Relaxed surfaces of Zr5SnSb3 (P63/mcm)

Miller indices refer to the conventional cell with roughly a = 8.8 Å, c = 6.0 Å. A slab's termination, or an adsorbate's site, needn't be the most stable one. Unless it was free, the lattice is the bulk crystal's, which may come from another functional.

A (10-10) slab (12 Sb, 4 Sn and 20 Zr atoms), relaxed in r2SCAN with the first 12 atoms held:
36
Lattice="5.9133 0 0 0 8.817 0 0 0 28.1238" pbc="T T F"
Sb 1.478 2.698 12.173
Sb 4.435 6.119 12.173
Zr 0 0 12.591
Zr 2.957 0 12.591
Zr 4.435 3.169 12.988
Zr 1.478 5.648 12.988
Sb 4.435 0.987 15.136
Zr 1.478 1.929 15.136
Sn 0 4.409 15.136
Sn 2.957 4.409 15.136
Zr 4.435 6.888 15.136
Sb 1.478 7.83 15.136
Sn 0 0 7.016
Sn 2.957 0 7.016
Zr 4.435 2.403 7.737
Sb 1.478 3.356 7.653
Sb 4.435 5.461 7.653
Zr 1.478 6.414 7.737
Zr 1.478 1.127 9.571
Zr 4.435 7.69 9.571
Zr 0 4.409 10.152
Zr 2.957 4.409 10.152
Sb 4.435 1.681 10.486
Sb 1.478 7.136 10.486
Zr 4.435 3.073 17.334
Zr 1.478 5.744 17.334
Zr 0 0 17.674
Zr 2.957 0 17.674
Sb 1.478 2.672 18.002
Sb 4.435 6.145 18.002
Zr 0 4.409 19.943
Zr 2.957 4.409 19.943
Zr 1.478 1.149 20.404
Sb 4.435 1.757 20.384
Sb 1.478 7.06 20.384
Zr 4.435 7.668 20.404

A (10-10) slab (12 Sb, 4 Sn and 20 Zr atoms), relaxed in r2SCAN:
36
Lattice="5.9133 0 0 0 8.817 0 0 0 28.5612" pbc="T T F"
Sb 1.478 2.488 7.423
Sb 4.435 6.329 7.423
Zr 0 0 8.193
Zr 2.957 0 8.193
Zr 4.435 2.913 8.253
Zr 1.478 5.904 8.253
Sn 0 4.409 10.269
Sn 2.957 4.409 10.269
Zr 1.478 1.925 10.547
Zr 4.435 6.892 10.547
Sb 4.435 1.004 10.595
Sb 1.478 7.813 10.595
Zr 4.435 3.236 12.568
Zr 1.478 5.581 12.568
Zr 0 0 13.095
Zr 2.957 0 13.095
Sb 1.478 2.69 13.446
Sb 4.435 6.127 13.446
Sb 4.435 1.718 15.116
Sb 1.478 7.099 15.116
Zr 0 4.409 15.466
Zr 2.957 4.409 15.466
Zr 1.478 1.172 15.993
Zr 4.435 7.645 15.993
Zr 4.435 2.483 18.014
Sb 1.478 3.405 17.966
Sb 4.435 5.412 17.966
Zr 1.478 6.334 18.014
Sn 0 0 18.292
Sn 2.957 0 18.292
Zr 1.478 1.495 20.308
Zr 4.435 7.322 20.308
Zr 0 4.409 20.368
Zr 2.957 4.409 20.368
Sb 4.435 1.921 21.139
Sb 1.478 6.896 21.139

A (11-20) slab (18 Sb, 6 Sn and 30 Zr atoms), relaxed in r2SCAN:
54
Lattice="5.9133 0 0 0 15.2715 0 0 0 27.6742" pbc="T T F"
Zr 1.478 0 7.847
Sb 4.435 4.333 7.863
Sb 4.435 10.938 7.863
Sb 4.435 0 8.207
Zr 1.478 5.125 8.393
Zr 1.478 10.147 8.393
Sn 0.016 7.636 8.886
Sn 2.941 7.636 8.886
Zr 0.032 2.436 9.6
Zr 2.925 2.436 9.6
Zr 0.032 12.835 9.6
Zr 2.925 12.835 9.6
Sb 1.478 0 10.645
Zr 4.435 5.67 10.612
Zr 4.435 9.602 10.612
Sb 1.478 4.699 11.188
Sb 1.478 10.573 11.188
Zr 4.435 0 11.314
Zr 1.478 7.636 11.727
Sb 4.435 3.074 12.121
Sb 4.435 12.197 12.121
Zr 1.478 2.209 12.692
Zr 1.478 13.062 12.692
Sb 4.435 7.636 12.846
Sn 0 0 13.837
Sn 2.957 0 13.837
Zr 0 5.167 13.837
Zr 2.957 5.167 13.837
Zr 0 10.104 13.837
Zr 2.957 10.104 13.837
Sb 1.478 7.636 14.828
Zr 4.435 2.209 14.982
Zr 4.435 13.062 14.982
Sb 1.478 3.074 15.554
Sb 1.478 12.197 15.554
Zr 4.435 7.636 15.947
Zr 1.478 0 16.36
Sb 4.435 4.699 16.486
Sb 4.435 10.573 16.486
Sb 4.435 0 17.029
Zr 1.478 5.67 17.062
Zr 1.478 9.602 17.062
Zr 2.988 2.436 18.075
Zr 5.882 2.436 18.075
Zr 2.988 12.835 18.075
Zr 5.882 12.835 18.075
Sn 2.973 7.636 18.788
Sn 5.897 7.636 18.788
Zr 4.435 5.125 19.282
Zr 4.435 10.147 19.282
Sb 1.478 0 19.467
Zr 4.435 0 19.827
Sb 1.478 4.333 19.811
Sb 1.478 10.938 19.811

A (11-22) slab (30 Sb, 10 Sn and 50 Zr atoms), relaxed in r2SCAN:
90
Lattice="10.6163 0 0 0 15.2715 0 0 0 26.1777" pbc="T T F"
Sn 8.656 7.636 7.442
Sn 3.499 0 7.459
Sb 6.857 0 7.591
Sb 6.16 4.747 7.84
Sb 6.16 10.524 7.84
Zr 1.524 2 8.066
Zr 1.524 13.271 8.066
Sb 0.114 4.606 8.231
Zr 0.824 7.636 8.25
Sb 0.114 10.665 8.231
Zr 8.379 2.54 8.304
Zr 8.379 12.731 8.304
Zr 3.166 4.995 8.371
Zr 3.166 10.277 8.371
Zr 6.026 7.636 8.465
Sb 10.153 0 8.592
Zr 5.009 2.21 8.867
Zr 5.009 13.061 8.867
Sb 3.348 7.636 9.77
Zr 8.345 5.555 9.926
Zr 8.345 9.717 9.926
Zr 7.856 0 10.491
Sb 2.705 2.95 10.519
Sb 2.705 12.321 10.519
Zr 2.081 0 10.554
Zr 10.194 2.506 10.614
Zr 10.194 12.765 10.614
Sn 4.937 0 10.652
Zr 4.897 5.112 10.693
Sn 10.177 7.636 10.658
Zr 4.897 10.159 10.693
Sb 7.16 3.01 10.924
Sb 7.16 12.262 10.924
Zr 1.503 5.499 11.152
Zr 1.503 9.772 11.152
Sb 6.647 7.636 11.336
Sb 10.291 0 12.342
Zr 4.737 2.155 12.62
Zr 4.737 13.117 12.62
Sb 9.65 4.704 12.735
Sb 9.65 10.568 12.735
Zr 4.142 7.636 12.863
Sn 6.587 0 13.089
Zr 1.279 2.549 13.089
Zr 6.587 5.096 13.089
Sn 1.279 7.636 13.089
Zr 6.587 10.175 13.089
Zr 1.279 12.723 13.089
Zr 9.032 7.636 13.314
Sb 3.525 4.704 13.443
Sb 3.525 10.568 13.443
Zr 8.438 2.155 13.558
Zr 8.438 13.117 13.558
Sb 2.883 0 13.836
Sb 6.528 7.636 14.841
Zr 1.055 5.499 15.025
Zr 1.055 9.772 15.025
Sb 6.015 3.01 15.253
Sb 6.015 12.262 15.253
Sn 8.237 0 15.526
Zr 8.278 5.112 15.485
Sn 2.997 7.636 15.519
Zr 8.278 10.159 15.485
Zr 0.478 0 15.624
Zr 2.981 2.506 15.563
Zr 2.981 12.765 15.563
Zr 5.319 0 15.687
Sb 10.47 2.95 15.659
Sb 10.47 12.321 15.659
Zr 4.83 5.555 16.251
Zr 4.83 9.717 16.251
Sb 9.827 7.636 16.408
Zr 8.166 2.21 17.311
Zr 8.166 13.061 17.311
Sb 3.022 0 17.586
Zr 7.149 7.636 17.712
Zr 10.008 4.995 17.807
Zr 10.008 10.277 17.807
Zr 4.796 2.54 17.873
Sb 2.445 4.606 17.947
Zr 1.735 7.636 17.928
Sb 2.445 10.665 17.947
Zr 4.796 12.731 17.873
Zr 1.034 2 18.112
Zr 1.034 13.271 18.112
Sb 7.015 4.747 18.338
Sb 7.015 10.524 18.338
Sb 6.317 0 18.587
Sn 9.675 0 18.718
Sn 4.519 7.636 18.735

A (10-11) slab (36 Sb, 12 Sn and 60 Zr atoms), relaxed in r2SCAN:
108
Lattice="10.6163 0 0 3.2937 16.0417 0 0 0 29.0258" pbc="T T F"
Sn 1.657 1.022 7.076
Zr 9.607 0.643 7.971
Sb 6.247 5.937 8.095
Zr 6.005 8.798 8.089
Sb 13.18 13.856 8.114
Zr 3.248 6.308 8.547
Zr 10.199 14.306 8.522
Sb 7.065 13.933 8.634
Sb 10.699 5.936 8.664
Zr 1.306 3.294 8.947
Sb 6.925 1.226 9.012
Sb 3.259 9.248 9.008
Zr 8.189 11.257 9.008
Zr 4.89 11.818 9.148
Zr 8.465 3.849 9.155
Sn 3.487 1.483 9.301
Sn 10.328 9.455 9.262
Zr 5.113 3.844 9.832
Zr 12.059 11.76 9.819
Zr 4.783 15.403 9.808
Zr 8.388 7.404 9.906
Sb 10.246 1.649 10.569
Zr 4.922 7.1 10.697
Sb 6.595 9.675 10.694
Zr 11.865 15.092 10.684
Zr 12.063 7.654 10.916
Zr 8.411 15.655 10.914
Sb 2.665 4.977 11.085
Sb 9.606 12.961 11.054
Zr 10.188 4.65 11.437
Sb 7.199 5.203 11.537
Zr 6.534 12.673 11.456
Sb 3.541 13.225 11.498
Zr 7.809 2.214 12.013
Zr 4.136 10.253 12.044
Zr 2.077 2.245 12.2
Sn 4.929 2.215 12.152
Sn 11.878 10.233 12.165
Zr 9.041 10.277 12.249
Sb 9.674 7.395 12.785
Sb 6.012 15.415 12.773
Zr 6.587 7.817 13.016
Zr 13.539 15.849 12.98
Sb 3.494 7.553 13.337
Sb 10.457 15.564 13.339
Zr 4.719 4.878 13.371
Zr 11.669 12.892 13.372
Zr 1.238 5.442 13.734
Zr 8.207 13.468 13.746
Sb 10.289 2.785 13.864
Sb 6.626 10.822 13.901
Zr 8.437 5.21 14.342
Zr 4.767 13.244 14.34
Sn 6.592 3 14.501
Sn 2.921 11.035 14.524
Zr 4.746 0.79 14.685
Zr 11.693 8.825 14.683
Sb 2.888 3.213 15.125
Sb 9.841 11.25 15.162
Zr 1.307 0.566 15.28
Zr 8.276 8.592 15.292
Zr 8.46 1.143 15.654
Sb 6.019 6.482 15.689
Zr 4.794 9.157 15.655
Sb 12.967 14.512 15.687
Zr 2.927 6.218 16.01
Zr 9.885 14.228 16.046
Sb 10.456 6.639 16.24
Sb 6.795 14.662 16.253
Zr 11.089 3.758 16.777
Zr 7.436 11.79 16.826
Sn 8.252 3.801 16.861
Sn 4.585 11.82 16.874
Zr 5.377 3.782 16.982
Zr 12.321 11.821 17.013
Sb 5.972 0.81 17.528
Sb 2.315 8.832 17.489
Zr 2.979 1.362 17.57
Zr 9.942 9.385 17.589
Sb 6.849 9.058 17.941
Sb 10.523 1.074 17.972
Zr 8.066 6.381 18.11
Zr 4.396 14.421 18.112
Sb 2.919 4.36 18.332
Zr 4.591 6.934 18.328
Zr 11.559 14.985 18.341
Sb 9.884 12.386 18.457
Zr 11.741 6.63 19.12
Zr 8.071 2.275 19.207
Zr 4.4 10.191 19.194
Zr 8.024 14.673 19.218
Sn 6.026 12.552 19.725
Sn 9.802 4.58 19.764
Zr 4.623 2.216 19.877
Zr 11.665 10.185 19.871
Zr 1.324 2.778 20.018
Sb 6.254 4.787 20.018
Sb 13.205 12.808 20.014
Zr 8.208 10.741 20.079
Sb 2.449 0.102 20.392
Sb 9.431 8.099 20.362
Zr 6.266 7.727 20.479
Zr 13.224 15.77 20.503
Sb 6.95 0.179 20.912
Zr 3.508 5.237 20.937
Sb 3.266 8.097 20.931
Zr 10.523 13.392 21.055
Sn 7.856 13.012 21.95
